Relaxed structures from a DFT study of interstitial H in amorphous InGaZnO4 (cooled at 270 K/ps)

They can include metastable forms and reference structures, such as a clean host or a free molecule. Learned potentials proposed many of the starting structures, and made any amorphous part.

A periodic cell (Ga24HIn24O96Zn24, charge -1), relaxed in r2SCAN:
169
Lattice="12.8664 0 0 0 12.8664 0 0 0 12.8664" pbc="T T T"
O 0.952 11.334 0.005
In 7.372 0.38 0.075
Zn 2.461 5.667 0.064
O 0.807 6.561 0.205
O 3.999 6.925 0.155
O 6.737 6.896 0.427
O 9.713 6.745 0.73
Zn 9.637 10.752 0.661
O 11.564 4.324 0.863
Ga 3.415 8.911 0.948
Zn 10.634 0.646 1.121
Zn 8.829 3.018 1.054
O 5.062 1.125 1.221
Ga 0.237 3.323 1.193
Zn 8.112 8.114 1.156
O 4.044 10.711 1.211
Zn 3.756 12.57 1.196
O 8.103 11.713 1.268
O 12.441 1.504 1.427
In 3.505 2.668 1.365
O 5.17 4.049 1.414
O 1.968 4.186 1.389
In 0.252 10.091 1.546
O 2.265 0.977 1.727
O 7.778 1.586 1.788
Ga 10.563 5.572 1.867
Zn 5.16 6.434 1.887
O 1.815 8.762 1.95
O 11.012 9.941 2.064
Zn 6.104 2.319 2.309
O 9.158 4.447 2.372
O 4.507 8.339 2.354
O 10.171 0.172 2.937
Zn 7.885 12.669 2.93
O 8.277 8.517 3.038
In 4.943 10.32 3.122
O 0.393 11.655 3.051
In 0.748 0.99 3.198
Ga 2.124 4.621 3.249
O 3.683 5.831 3.156
O 11.149 6.709 3.185
Zn 11.315 11.559 3.292
O 0.498 3.354 3.377
O 6.594 6.284 3.385
Ga 7.781 4.851 3.501
In 10.265 8.649 3.605
O 6.056 11.971 3.582
O 3.417 3.215 3.669
O 1.221 6.147 3.744
In 2.702 7.761 3.663
O 6.546 3.454 3.761
Zn 4.908 4.626 4.064
Ga 6.994 7.925 4.259
O 3.172 10.15 4.332
Ga 12.489 6.651 4.48
Zn 1.682 11.264 4.541
O 8.059 0.661 4.713
O 5.738 9.145 4.707
O 10.7 10.465 4.742
O 2.146 0.452 4.771
In 10.098 1.187 4.797
O 12.238 1.186 4.812
O 0.151 8.404 4.885
Zn 3.55 1.803 5.03
Ga 12.43 3.324 5.049
O 10.535 3.2 5.078
Zn 7.099 2.33 5.232
O 8.291 4.929 5.233
O 5.431 1.341 5.643
In 6.328 12.25 5.638
O 12.262 5.204 5.666
O 3.074 7.705 5.712
O 10.598 7.975 5.651
O 5.492 4.956 5.932
O 7.637 7.529 5.975
Ga 11.83 9.578 6.025
O 7.743 10.8 6.073
O 0.397 11.323 6.123
Zn 9.521 11.319 6.091
In 4.152 9.466 6.164
In 0.752 0.618 6.383
O 0.828 2.781 6.369
Ga 9.463 4.014 6.424
Ga 7.085 5.813 6.506
Zn 1.393 7.861 6.513
O 9.889 0.337 6.827
O 8.197 2.694 6.838
O 3.501 2.617 6.872
Ga 9.519 7.312 6.947
O 4.723 11.487 6.857
Ga 4.427 4.289 7.229
O 0.105 9.099 7.447
O 10.784 10.571 7.384
Ga 12.245 5.34 7.53
O 8.783 5.621 7.457
In 7.347 9.509 7.568
In 5.216 1.502 7.741
Ga 1.9 3.272 7.836
O 10.798 3.905 7.774
O 5.452 8.857 7.759
O 2.73 9.895 7.755
Ga 1.049 10.727 7.832
O 6.968 0.254 7.883
Ga 8.561 1.199 7.857
O 2.861 4.884 7.871
O 0.733 6.632 7.887
O 1.942 12.482 8.032
Zn 11.2 12.372 8.085
O 12.414 1.05 8.161
O 11.003 6.614 8.241
O 8.947 8.426 8.249
O 6.201 6.077 8.264
Ga 3.718 11.685 8.443
O 5.415 3.428 8.561
Ga 11.905 2.76 8.742
O 0.322 4.14 8.679
Ga 5.365 7.558 8.998
In 12.326 8.028 9.118
Zn 9.851 10.079 9.11
O 4.393 0.415 9.212
In 2.035 5.986 9.417
Zn 1.124 0.586 9.52
O 2.06 2.309 9.487
Ga 6.418 4.668 9.451
In 9.536 5.552 9.477
O 3.649 7.321 9.484
O 7.891 10.424 9.497
O 8.836 1.038 9.698
O 8.078 4.04 9.662
O 0.825 10.432 9.701
Zn 7.303 12.261 9.742
In 2.686 9.134 9.791
O 10.753 11.763 9.853
O 3.74 10.852 10.12
O 1.135 7.744 10.349
O 11.064 9.122 10.319
O 11.312 2.551 10.443
O 6.062 8.126 10.633
Zn 7.876 8.891 10.813
Zn 8.313 2.595 10.918
O 8.846 7.018 10.873
O 0.009 0.183 10.99
In 10.654 0.627 10.995
O 5.636 5.299 11.017
Ga 2.239 3.14 11.13
O 2.349 4.939 11.114
In 4.759 0.785 11.219
In 12.269 10.906 11.222
O 11.873 6.322 11.347
O 6.367 12.257 11.423
O 6.52 1.99 11.531
In 10.985 4.341 11.615
Zn 2.716 11.094 11.819
Ga 5.471 6.956 11.91
O 3.846 2.705 11.999
H 12.651 6.29 12.047
In 10.569 7.931 12.007
O 3.047 0.071 12.14
O 2.61 9.123 12.121
Ga 1.028 8.091 12.2
O 0.903 2.686 12.342
In 5.807 3.73 12.374
Zn 8.269 5.901 12.39
O 9.445 1.548 12.546
O 7.954 4.047 12.534
O 12.382 9.098 12.591
O 8.886 9.206 12.56
O 10.903 12.006 12.678
In 0.986 0.586 12.809

A periodic cell (Ga24HIn24O96Zn24, charge -1), relaxed in HSE06:
169
Lattice="12.8664 0 0 0 12.8664 0 0 0 12.8664" pbc="T T T"
Zn 2.469 5.671 0.048
O 0.955 11.339 0.004
In 7.41 0.385 0.065
O 4.018 6.912 0.148
O 0.847 6.604 0.231
O 6.749 6.906 0.413
O 9.725 6.738 0.722
Zn 9.657 10.744 0.66
O 11.567 4.32 0.844
Zn 8.819 3.021 1.048
Ga 3.388 8.947 0.965
Zn 10.642 0.626 1.125
O 5.032 1.137 1.234
Ga 0.236 3.312 1.175
Zn 8.134 8.099 1.16
O 4.052 10.717 1.24
Zn 3.747 12.574 1.199
In 3.496 2.661 1.341
O 8.138 11.733 1.257
O 12.446 1.504 1.417
O 5.164 4.024 1.395
O 1.964 4.172 1.38
In 0.252 10.103 1.539
O 2.248 0.986 1.72
O 7.767 1.585 1.772
Ga 10.562 5.561 1.856
Zn 5.161 6.455 1.88
O 1.81 8.802 1.992
O 11.034 9.928 2.079
Zn 6.1 2.332 2.291
O 9.159 4.447 2.375
O 4.475 8.342 2.354
Zn 7.879 12.669 2.926
O 10.195 0.17 2.952
O 8.301 8.5 3.047
O 0.398 11.665 3.045
O 3.687 5.818 3.141
In 4.935 10.318 3.14
In 0.741 0.998 3.193
Ga 2.127 4.601 3.234
O 11.149 6.692 3.182
Zn 11.328 11.545 3.316
O 0.497 3.35 3.378
O 6.607 6.28 3.373
Ga 7.784 4.845 3.509
In 2.716 7.724 3.641
In 10.282 8.634 3.607
O 6.071 11.947 3.595
O 3.417 3.214 3.663
O 1.236 6.131 3.734
O 6.552 3.451 3.759
Zn 4.908 4.615 4.056
Ga 7.005 7.916 4.259
O 3.206 10.219 4.369
Ga 12.499 6.612 4.457
Zn 1.685 11.293 4.547
O 8.067 0.662 4.71
O 5.736 9.125 4.69
O 10.697 10.446 4.749
O 2.131 0.479 4.766
In 10.1 1.189 4.796
O 12.239 1.196 4.809
O 0.094 8.359 4.91
Zn 3.543 1.814 5.039
Ga 12.431 3.311 5.05
O 10.536 3.19 5.087
Zn 7.098 2.319 5.234
O 8.284 4.904 5.242
In 6.315 12.25 5.636
O 5.43 1.329 5.668
O 12.27 5.192 5.663
O 3.053 7.74 5.677
O 10.533 7.986 5.665
O 5.479 4.945 5.931
O 7.626 7.49 5.963
Ga 11.766 9.52 6.05
O 7.718 10.82 6.119
Zn 9.506 11.306 6.081
O 0.404 11.362 6.141
In 4.157 9.469 6.159
In 0.75 0.625 6.38
O 0.83 2.775 6.372
Ga 9.461 4.005 6.43
Ga 7.072 5.79 6.503
Zn 1.373 7.868 6.494
O 9.88 0.328 6.817
O 8.204 2.683 6.842
O 3.504 2.619 6.881
Ga 9.444 7.324 6.947
O 4.747 11.474 6.886
Ga 4.426 4.282 7.234
O 0.091 9.115 7.445
O 10.758 10.56 7.386
Ga 12.232 5.347 7.525
O 8.772 5.616 7.464
In 7.317 9.582 7.641
O 5.459 8.84 7.744
O 2.724 9.887 7.741
In 5.213 1.498 7.756
Ga 1.895 3.278 7.834
O 10.8 3.904 7.767
Ga 1.056 10.736 7.819
O 6.965 0.269 7.912
Ga 8.562 1.191 7.855
O 2.864 4.88 7.879
O 0.728 6.636 7.884
O 1.957 12.486 8.035
Zn 11.189 12.369 8.076
O 12.409 1.053 8.153
O 10.995 6.619 8.243
O 8.896 8.443 8.25
O 6.173 6.057 8.256
Ga 3.717 11.696 8.447
O 5.423 3.421 8.552
Ga 11.906 2.764 8.737
O 0.313 4.145 8.663
Ga 5.358 7.548 8.985
In 12.325 8.026 9.1
Zn 9.858 10.075 9.12
O 4.4 0.419 9.23
Ga 6.412 4.664 9.449
In 2.037 5.997 9.405
Zn 1.118 0.594 9.51
O 2.045 2.32 9.48
In 9.539 5.549 9.477
O 3.639 7.334 9.466
O 7.903 10.443 9.537
O 8.855 1.04 9.695
O 8.071 4.057 9.669
O 0.833 10.446 9.693
In 2.676 9.139 9.766
Zn 7.319 12.288 9.765
O 10.773 11.771 9.855
O 3.736 10.837 10.105
O 1.132 7.756 10.331
O 11.078 9.11 10.311
O 11.334 2.544 10.443
O 6.065 8.104 10.617
Zn 7.877 8.874 10.826
Zn 8.314 2.599 10.909
O 8.865 7.019 10.869
O 0.021 0.18 10.996
In 10.672 0.63 10.995
O 5.639 5.289 11.018
Ga 2.239 3.145 11.121
O 2.321 4.943 11.096
In 4.766 0.79 11.233
In 12.28 10.914 11.213
O 11.9 6.335 11.411
O 6.375 12.279 11.443
O 6.521 1.994 11.536
In 11.009 4.358 11.586
Zn 2.709 11.096 11.793
Ga 5.479 6.95 11.906
O 3.846 2.709 11.982
In 10.577 7.929 11.999
O 3.059 0.064 12.14
H 12.662 6.308 12.116
O 2.608 9.127 12.131
Ga 1.023 8.105 12.177
O 0.92 2.674 12.339
In 5.812 3.727 12.368
Zn 8.278 5.901 12.382
O 9.449 1.533 12.542
O 7.95 4.048 12.532
O 12.385 9.116 12.58
O 8.908 9.196 12.565
O 10.916 12.003 12.667
In 0.995 0.583 12.807
